Relaxed surfaces of Mg3Au6In (P21/m)

Miller indices refer to the conventional cell with roughly a = 7.9 Å, b = 4.7 Å, c = 10.1 Å, beta = 109.9°. A slab's termination, or an adsorbate's site, needn't be the most stable one. Unless it was free, the lattice is the bulk crystal's, which may come from another functional.

A (10-2) slab (36 Au, 6 In and 18 Mg atoms), relaxed in PBEsol:
60
Lattice="4.7268 0 0 0 15.3885 0 0 0 27.0276" pbc="T T F"
In 1.182 10.813 7.03
Au 3.545 8.997 7.239
Au 3.545 12.554 7.238
Au 3.545 0.076 7.413
Au 3.545 3.048 7.422
Au 3.545 6.058 7.457
Mg 1.182 7.651 7.481
Mg 1.182 14.007 7.533
Mg 1.182 4.422 7.794
Au 1.182 1.534 7.855
In 3.545 10.766 9.467
Mg 3.545 1.597 9.733
Mg 3.545 7.665 9.708
Mg 3.545 13.849 9.657
Au 3.545 4.599 9.874
Au 1.182 6.285 9.954
Au 1.182 9.279 9.995
Au 1.182 12.306 10.038
Au 1.182 15.246 10.22
Au 1.182 3.004 10.282
Au 3.545 12.262 11.918
Au 3.545 9.295 12.04
Au 3.545 15.328 12.004
Au 3.545 6.356 12.144
Au 3.545 2.899 12.231
In 1.182 4.722 12.41
Mg 1.182 7.897 12.402
Mg 1.182 1.403 12.535
Au 1.182 10.804 12.645
Mg 1.182 13.674 12.582
Mg 3.545 10.945 14.446
Au 3.545 13.815 14.383
Mg 3.545 7.827 14.493
Mg 3.545 1.333 14.626
In 3.545 4.509 14.617
Au 1.182 6.332 14.797
Au 1.182 2.874 14.884
Au 1.182 9.291 15.023
Au 1.182 15.324 14.987
Au 1.182 12.357 15.11
Au 3.545 6.227 16.746
Au 3.545 9.373 16.807
Au 3.545 12.313 16.989
Au 3.545 15.34 17.033
Au 3.545 2.945 17.074
Au 1.182 4.632 17.154
Mg 1.182 1.566 17.32
Mg 1.182 7.634 17.294
Mg 1.182 10.77 17.371
In 1.182 13.853 17.56
Mg 3.545 4.808 19.234
Au 3.545 7.697 19.172
Mg 3.545 1.58 19.546
Mg 3.545 10.612 19.495
Au 1.182 3.172 19.57
Au 1.182 6.182 19.606
Au 1.182 9.154 19.615
Au 1.182 0.233 19.789
Au 1.182 12.065 19.79
In 3.545 13.806 19.998

A (10-2) slab (36 Au, 6 In and 18 Mg atoms), relaxed in PBEsol with the first 20 atoms held:
60
Lattice="4.7268 0 0 0 15.3885 0 0 0 27.0727" pbc="T T F"
Au 3.545 13.876 12.001
Mg 3.545 1.451 12.129
Mg 3.545 10.838 12.057
In 3.545 4.572 12.202
Mg 3.545 7.702 12.16
Au 1.182 0.086 12.488
Au 1.182 3.02 12.544
Au 1.182 6.212 12.583
Au 1.182 9.17 12.634
Au 1.182 12.299 12.586
Au 3.545 9.291 14.439
Au 3.545 0.052 14.529
Au 3.545 6.162 14.486
Au 3.545 12.249 14.49
Au 3.545 2.986 14.585
Mg 1.182 1.621 14.944
Mg 1.182 10.759 14.913
In 1.182 13.889 14.871
Mg 1.182 7.623 15.015
Au 1.182 4.585 15.072
In 3.545 10.746 7.153
Mg 3.545 1.689 7.345
Mg 3.545 7.575 7.294
Mg 3.545 13.836 7.348
Au 3.545 4.651 7.418
Au 1.182 3.078 7.581
Au 1.182 6.227 7.582
Au 1.182 9.195 7.661
Au 1.182 12.308 7.734
Au 1.182 15.361 7.725
Au 3.545 0.035 9.605
Au 3.545 12.253 9.625
Au 3.545 9.207 9.675
Au 3.545 2.992 9.81
Au 3.545 6.3 9.806
Mg 1.182 1.541 10.001
In 1.182 4.664 9.963
Mg 1.182 7.811 10.048
Mg 1.182 13.746 10.148
Au 1.182 10.729 10.243
Au 3.545 7.732 16.83
Mg 3.545 4.715 16.924
Mg 3.545 10.65 17.025
Mg 3.545 1.532 17.072
In 3.545 13.797 17.109
Au 1.182 0.08 17.263
Au 1.182 12.161 17.266
Au 1.182 6.208 17.448
Au 1.182 9.254 17.398
Au 1.182 3.037 17.467
Au 3.545 3.1 19.348
Au 3.545 6.153 19.339
Au 3.545 9.266 19.412
Au 3.545 12.234 19.491
Au 3.545 15.383 19.492
Mg 1.182 1.383 19.728
Mg 1.182 4.625 19.725
Au 1.182 13.81 19.654
Mg 1.182 10.886 19.778
In 1.182 7.715 19.92

A (001) slab (24 Au, 4 In and 12 Mg atoms), relaxed in PBEsol:
40
Lattice="4.7268 0 0 0 7.8268 0 0 0 33.0659" pbc="T T F"
Au 3.545 3.827 7.59
In 1.182 5.238 7.603
Mg 3.545 1.198 8.255
Au 1.182 2.514 8.744
Au 3.545 6.334 8.995
Mg 1.182 7.661 9.68
Au 3.545 3.384 10.316
Au 1.182 5.042 10.541
Au 3.545 0.611 11.073
Mg 1.182 2.335 11.601
Mg 3.545 5.726 11.914
Au 1.182 7.393 12.479
Au 3.545 3.07 13.041
Au 1.182 4.687 13.406
Mg 3.545 0.388 13.836
Au 1.182 1.82 14.368
Au 3.545 5.578 14.808
Mg 1.182 6.888 15.341
In 3.545 2.845 15.779
Au 1.182 4.31 16.351
Au 3.545 7.797 16.715
In 1.182 1.436 17.287
Mg 3.545 5.22 17.725
Au 1.182 6.529 18.258
Au 3.545 2.46 18.698
Mg 1.182 3.893 19.23
Au 3.545 7.42 19.66
Au 1.182 1.211 20.025
Au 3.545 4.714 20.587
Mg 1.182 6.381 21.152
Mg 3.545 1.946 21.465
Au 1.182 3.669 21.993
Au 3.545 7.065 22.525
Au 1.182 0.897 22.75
Mg 3.545 4.447 23.385
Au 1.182 5.774 24.071
Au 3.545 1.767 24.322
Mg 1.182 3.082 24.811
Au 1.182 0.454 25.476
In 3.545 6.87 25.463

A (10-1) slab (24 Au, 4 In and 12 Mg atoms), relaxed in PBEsol:
40
Lattice="4.7268 0 0 0 10.4182 0 0 0 28.7172" pbc="T T F"
Au 1.182 6.758 7.407
Au 3.545 5.323 7.593
Mg 1.182 4.223 8.409
Mg 3.545 7.861 8.582
Au 1.182 9.199 8.636
Au 3.545 2.798 8.82
In 1.182 1.392 9.211
Au 3.545 10.312 10.079
Au 1.182 6.624 10.212
Mg 3.545 5.159 10.359
Mg 1.182 9.251 11.324
Au 1.182 3.928 11.426
Au 3.545 7.729 11.474
In 3.545 2.301 11.633
Au 1.182 1.234 12.764
Mg 1.182 6.39 12.895
Au 3.545 4.756 13.064
Mg 3.545 10.062 13.166
Au 1.182 9.038 14.14
Au 3.545 7.366 14.288
Au 1.182 3.823 14.43
Au 3.545 2.15 14.577
Mg 1.182 1.127 15.551
Au 1.182 6.432 15.653
Mg 3.545 4.799 15.822
Au 3.545 9.954 15.953
In 1.182 8.887 17.084
Au 1.182 3.459 17.244
Au 3.545 7.26 17.291
Mg 3.545 1.937 17.394
Mg 1.182 6.029 18.358
Au 3.545 4.565 18.505
Au 1.182 0.876 18.639
In 3.545 9.797 19.506
Au 1.182 8.391 19.897
Au 3.545 1.989 20.081
Mg 1.182 3.327 20.135
Mg 3.545 6.966 20.308
Au 1.182 5.866 21.124
Au 3.545 4.43 21.31

A (010) slab (36 Au, 6 In and 18 Mg atoms), relaxed in PBEsol:
60
Lattice="7.8268 0 0 -3.546 9.4981 0 0 0 26.157" pbc="T T F"
In 2.817 3.919 6.81
Mg 0.348 2.011 7.078
Au 0.02 4.76 7.141
Mg 5.337 5.889 7.072
Au 2.99 1.075 7.209
Au 5.517 2.951 7.174
Au 2.69 6.808 7.161
Au -2.897 8.734 7.243
Mg 5.655 0.061 7.273
Au -0.206 7.739 7.326
Au 4.183 4.583 9.445
In 1.439 5.582 9.42
Au 7.348 0.782 9.537
Au 1.792 2.694 9.48
Mg -1.003 3.585 9.488
Mg 3.946 7.457 9.513
Au 4.592 1.664 9.566
Au -1.343 6.406 9.58
Mg -1.337 9.333 9.563
Au 1.348 8.368 9.662
Au 0.019 4.9 11.826
Mg 5.667 0.196 11.947
Au 2.994 1.157 11.9
Mg 0.371 2.046 11.882
Au 5.564 3.046 11.886
In 2.842 3.944 11.901
Mg 5.228 5.885 11.924
Au 2.513 6.861 11.887
Au -0.336 7.82 11.904
Au -3.042 8.751 11.885
Mg -0.947 3.614 14.233
Mg -1.386 9.302 14.21
Au 7.323 0.747 14.272
Au 4.616 1.678 14.253
Au 1.768 2.638 14.27
Au 4.262 4.599 14.331
In 1.439 5.554 14.256
Au -1.283 6.452 14.271
Mg 3.909 7.452 14.275
Au 1.286 8.341 14.257
Au 2.933 1.13 16.495
Mg 5.618 0.165 16.594
Mg 0.335 2.041 16.644
Au 5.623 3.092 16.577
Au -0.312 7.834 16.591
Au -3.067 8.716 16.62
In 2.842 3.916 16.737
Au 0.098 4.915 16.712
Mg 5.283 5.913 16.669
Au 2.489 6.804 16.677
Au 4.487 1.759 18.831
Au 7.178 0.764 18.914
Au 1.291 8.423 18.948
Mg -1.374 9.437 18.884
Au 1.591 2.691 18.996
Au 4.261 4.738 19.016
Au -1.236 6.548 18.983
Mg -1.057 3.609 19.085
Mg 3.933 7.487 19.079
In 1.463 5.579 19.347
